Relaxed surfaces of LaThPd6S4Se4 (P23)

Miller indices refer to the conventional cell with roughly a = 6.9 Å. A slab's termination, or an adsorbate's site, needn't be the most stable one. Unless it was free, the lattice is the bulk crystal's, which may come from another functional.

A (110) slab with O added as an adsorbate (4 La, 1 O, 24 Pd, 16 S, 16 Se and 4 Th atoms), relaxed in RPBE with the first 45 atoms held:
65
Lattice="9.9157 0 0 0 14.0229 0 0 0 25.5557" pbc="T T F"
Se 0.016 8.715 7.496
Pd 1.494 10.675 7.537
Se 5.074 1.759 7.709
Se 0.053 1.868 7.71
Se 5.092 8.77 7.686
Pd 7.448 11.959 7.822
S 9.815 12.336 7.844
Pd 7.506 1.953 7.923
Pd 7.492 5.045 7.852
S 5.139 5.108 7.913
S 9.878 5.267 7.934
Pd 7.518 9.076 7.9
S 5.116 12.126 7.882
Pd 3.877 3.456 9.014
Pd 3.914 10.465 9.009
Pd 1.057 0.051 9.072
Pd 1.049 7.072 9.079
La 4.958 0 10.199
S 2.417 1.796 10.199
S 7.498 1.796 10.199
Th 0 3.506 10.199
Se 2.461 5.246 10.199
Se 7.454 5.246 10.199
La 4.958 7.011 10.199
S 2.417 8.808 10.199
S 7.498 8.808 10.199
Th 0 10.517 10.199
Se 2.461 12.258 10.199
Se 7.454 12.258 10.199
Pd 8.765 0 11.349
Pd 8.765 7.011 11.349
Pd 6.287 3.506 11.528
Pd 6.287 10.517 11.528
S 0 5.215 12.616
S 0 12.227 12.616
Se 0 1.765 12.661
Se 4.958 1.765 12.696
Pd 2.479 1.879 12.678
Pd 2.479 5.132 12.678
S 4.958 5.215 12.74
Se 0 8.777 12.661
Se 4.958 8.777 12.696
Pd 2.479 8.891 12.678
Pd 2.479 12.144 12.678
S 4.958 12.227 12.74
Pd 8.575 10.532 13.816
Pd 8.586 3.531 13.886
Pd 6.406 6.967 13.87
Pd 6.232 13.995 13.93
Pd 3.587 6.897 14.469
La 0.155 6.896 14.924
La 9.823 13.898 14.905
Pd 2.139 3.496 14.953
Th 5.127 3.544 14.998
Pd 2.931 0.619 15.08
S 7.405 1.767 15.137
S 7.607 8.699 15.06
S 2.409 8.803 15.08
Se 2.423 12.239 15.232
Se 7.43 12.243 15.33
Se 7.52 5.263 15.425
Th 4.969 10.363 15.433
Se 2.771 5.483 16.253
S 3.23 2.266 16.633
O 4.909 10.182 17.302

A (110) slab with O added as an adsorbate (4 La, 1 O, 24 Pd, 16 S, 16 Se and 4 Th atoms), relaxed in RPBE with the first 45 atoms held:
65
Lattice="9.9157 0 0 0 14.0229 0 0 0 25.5557" pbc="T T F"
Se 0.016 8.715 7.496
Pd 1.494 10.675 7.537
Se 5.074 1.759 7.709
Se 0.053 1.868 7.71
Se 5.092 8.77 7.686
Pd 7.448 11.959 7.822
S 9.815 12.336 7.844
Pd 7.506 1.953 7.923
Pd 7.492 5.045 7.852
S 5.139 5.108 7.913
S 9.878 5.267 7.934
Pd 7.518 9.076 7.9
S 5.116 12.126 7.882
Pd 3.877 3.456 9.014
Pd 3.914 10.465 9.009
Pd 1.057 0.051 9.072
Pd 1.049 7.072 9.079
La 4.958 0 10.199
S 2.417 1.796 10.199
S 7.498 1.796 10.199
Th 0 3.506 10.199
Se 2.461 5.246 10.199
Se 7.454 5.246 10.199
La 4.958 7.011 10.199
S 2.417 8.808 10.199
S 7.498 8.808 10.199
Th 0 10.517 10.199
Se 2.461 12.258 10.199
Se 7.454 12.258 10.199
Pd 8.765 0 11.349
Pd 8.765 7.011 11.349
Pd 6.287 3.506 11.528
Pd 6.287 10.517 11.528
S 0 5.215 12.616
S 0 12.227 12.616
Se 0 1.765 12.661
Se 4.958 1.765 12.696
Pd 2.479 1.879 12.678
Pd 2.479 5.132 12.678
S 4.958 5.215 12.74
Se 0 8.777 12.661
Se 4.958 8.777 12.696
Pd 2.479 8.891 12.678
Pd 2.479 12.144 12.678
S 4.958 12.227 12.74
Pd 8.598 3.54 13.85
Pd 6.307 6.99 13.923
Pd 8.495 10.556 13.864
Pd 6.16 13.997 14.026
Pd 3.473 6.877 14.572
Pd 1.74 3.362 14.862
La 0.192 6.853 14.907
Th 4.96 10.542 14.89
La 9.771 13.969 14.941
S 7.476 1.771 15.074
S 7.341 8.833 15.125
S 2.544 8.952 15.148
Th 5.066 3.481 15.176
Se 2.537 12.365 15.263
Se 7.533 5.304 15.395
Se 7.315 12.213 15.49
Pd 3.546 0.535 15.689
Se 2.519 5.287 16.178
S 1.624 1.607 16.385
O 4.606 2.144 16.553

A (110) slab (4 La, 24 Pd, 16 S, 16 Se and 4 Th atoms), relaxed in RPBE with the first 45 atoms held:
64
Lattice="9.9157 0 0 0 14.0229 0 0 0 25.5557" pbc="T T F"
Se 0.016 8.715 7.496
Pd 1.494 10.675 7.537
Se 5.074 1.759 7.709
Se 0.053 1.868 7.71
Se 5.092 8.77 7.686
Pd 7.448 11.959 7.822
S 9.815 12.336 7.844
Pd 7.506 1.953 7.923
Pd 7.492 5.045 7.852
S 5.139 5.108 7.913
S 9.878 5.267 7.934
Pd 7.518 9.076 7.9
S 5.116 12.126 7.882
Pd 3.877 3.456 9.014
Pd 3.914 10.465 9.009
Pd 1.057 0.051 9.072
Pd 1.049 7.072 9.079
La 4.958 0 10.199
S 2.417 1.796 10.199
S 7.498 1.796 10.199
Th 0 3.506 10.199
Se 2.461 5.246 10.199
Se 7.454 5.246 10.199
La 4.958 7.011 10.199
S 2.417 8.808 10.199
S 7.498 8.808 10.199
Th 0 10.517 10.199
Se 2.461 12.258 10.199
Se 7.454 12.258 10.199
Pd 8.765 0 11.349
Pd 8.765 7.011 11.349
Pd 6.287 3.506 11.528
Pd 6.287 10.517 11.528
S 0 5.215 12.616
S 0 12.227 12.616
Se 0 1.765 12.661
Se 4.958 1.765 12.696
Pd 2.479 1.879 12.678
Pd 2.479 5.132 12.678
S 4.958 5.215 12.74
Se 0 8.777 12.661
Se 4.958 8.777 12.696
Pd 2.479 8.891 12.678
Pd 2.479 12.144 12.678
S 4.958 12.227 12.74
Pd 8.591 3.547 13.906
Pd 6.357 6.99 13.937
Pd 8.512 10.571 13.868
Pd 6.194 13.993 14.03
Pd 3.542 6.911 14.529
La 0.249 6.848 14.891
Th 4.984 10.544 14.879
La 9.831 13.894 14.868
Pd 2.238 3.513 14.978
Th 5.186 3.55 14.993
Pd 2.924 0.656 15.144
S 7.363 8.849 15.133
S 2.569 8.941 15.139
S 7.429 1.76 15.168
Se 2.508 12.259 15.283
Se 7.557 5.315 15.463
Se 7.358 12.232 15.489
Se 2.656 5.53 16.323
S 3.356 2.299 16.69

A (110) slab with CO added as an adsorbate (1 C, 4 La, 1 O, 24 Pd, 16 S, 16 Se and 4 Th atoms), relaxed in RPBE with the first 47 atoms held:
66
Lattice="9.9157 0 0 0 14.0229 0 0 0 25.5557" pbc="T T F"
S 3.344 2.301 6.374
Se 2.706 5.508 6.734
Se 7.569 5.316 7.596
Se 7.359 12.23 7.566
Se 2.506 12.255 7.773
Pd 2.927 0.651 7.915
S 7.432 1.767 7.883
S 2.572 8.933 7.913
S 7.363 8.853 7.925
Pd 2.224 3.505 8.085
Th 5.186 3.556 8.062
La 0.277 6.842 8.169
Th 4.982 10.546 8.177
La 9.825 13.895 8.187
Pd 3.557 6.91 8.527
Pd 6.198 13.995 9.025
Pd 8.593 3.548 9.15
Pd 6.369 6.992 9.123
Pd 8.514 10.57 9.185
S 4.958 5.215 10.316
S 4.958 12.227 10.316
Se 0 1.765 10.395
Se 4.958 1.765 10.36
Pd 2.479 1.879 10.378
Pd 2.479 5.132 10.378
S 0 5.215 10.439
Se 0 8.777 10.395
Se 4.958 8.777 10.36
Pd 2.479 8.891 10.378
Pd 2.479 12.144 10.378
S 0 12.227 10.439
Pd 6.287 3.506 11.528
Pd 6.287 10.517 11.528
Pd 8.765 0 11.706
Pd 8.765 7.011 11.706
La 4.958 0 12.857
S 2.417 1.796 12.857
S 7.498 1.796 12.857
Th 0 3.506 12.857
Se 2.461 5.246 12.857
Se 7.454 5.246 12.857
La 4.958 7.011 12.857
S 2.417 8.808 12.857
S 7.498 8.808 12.857
Th 0 10.517 12.857
Se 2.461 12.258 12.857
Se 7.454 12.258 12.857
Pd 1.064 0.054 13.986
Pd 3.867 3.451 14.036
Pd 1.058 7.09 13.968
Pd 3.925 10.468 14.048
Pd 7.486 1.863 15.129
S 5.022 5.169 15.137
S 9.903 5.286 15.1
Pd 7.542 9.111 15.152
Pd 7.447 11.985 15.236
S 5.114 12.136 15.176
S 9.812 12.357 15.216
Se 5.044 1.734 15.345
Se 0.031 1.855 15.341
Pd 7.459 5.136 15.303
Se 5.121 8.785 15.367
Pd 1.512 10.719 15.512
Se 0.044 8.751 15.556
C 7.448 5.111 17.232
O 7.432 5.101 18.379

A (110) slab with CO added as an adsorbate (1 C, 4 La, 1 O, 24 Pd, 16 S, 16 Se and 4 Th atoms), relaxed in RPBE with the first 47 atoms held:
66
Lattice="9.9157 0 0 0 14.0229 0 0 0 25.5557" pbc="T T F"
S 3.344 2.301 6.374
Se 2.706 5.508 6.734
Se 7.569 5.316 7.596
Se 7.359 12.23 7.566
Se 2.506 12.255 7.773
Pd 2.927 0.651 7.915
S 7.432 1.767 7.883
S 2.572 8.933 7.913
S 7.363 8.853 7.925
Pd 2.224 3.505 8.085
Th 5.186 3.556 8.062
La 0.277 6.842 8.169
Th 4.982 10.546 8.177
La 9.825 13.895 8.187
Pd 3.557 6.91 8.527
Pd 6.198 13.995 9.025
Pd 8.593 3.548 9.15
Pd 6.369 6.992 9.123
Pd 8.514 10.57 9.185
S 4.958 5.215 10.316
S 4.958 12.227 10.316
Se 0 1.765 10.395
Se 4.958 1.765 10.36
Pd 2.479 1.879 10.378
Pd 2.479 5.132 10.378
S 0 5.215 10.439
Se 0 8.777 10.395
Se 4.958 8.777 10.36
Pd 2.479 8.891 10.378
Pd 2.479 12.144 10.378
S 0 12.227 10.439
Pd 6.287 3.506 11.528
Pd 6.287 10.517 11.528
Pd 8.765 0 11.706
Pd 8.765 7.011 11.706
La 4.958 0 12.857
S 2.417 1.796 12.857
S 7.498 1.796 12.857
Th 0 3.506 12.857
Se 2.461 5.246 12.857
Se 7.454 5.246 12.857
La 4.958 7.011 12.857
S 2.417 8.808 12.857
S 7.498 8.808 12.857
Th 0 10.517 12.857
Se 2.461 12.258 12.857
Se 7.454 12.258 12.857
Pd 1.056 0.057 13.988
Pd 3.883 3.455 14.045
Pd 1.041 7.072 13.954
Pd 3.892 10.454 14.06
Pd 7.511 1.954 15.135
S 5.151 5.1 15.149
S 9.885 5.27 15.116
Pd 7.502 5.027 15.202
S 5.017 12.172 15.184
S 9.805 12.351 15.213
Se 0.056 1.875 15.349
Pd 7.498 9.198 15.262
Se 5.079 1.762 15.354
Se 5.017 8.72 15.377
Pd 7.387 11.916 15.354
Se 0.048 8.739 15.537
Pd 1.501 10.721 15.532
C 7.436 10.473 16.867
O 7.436 10.501 18.033
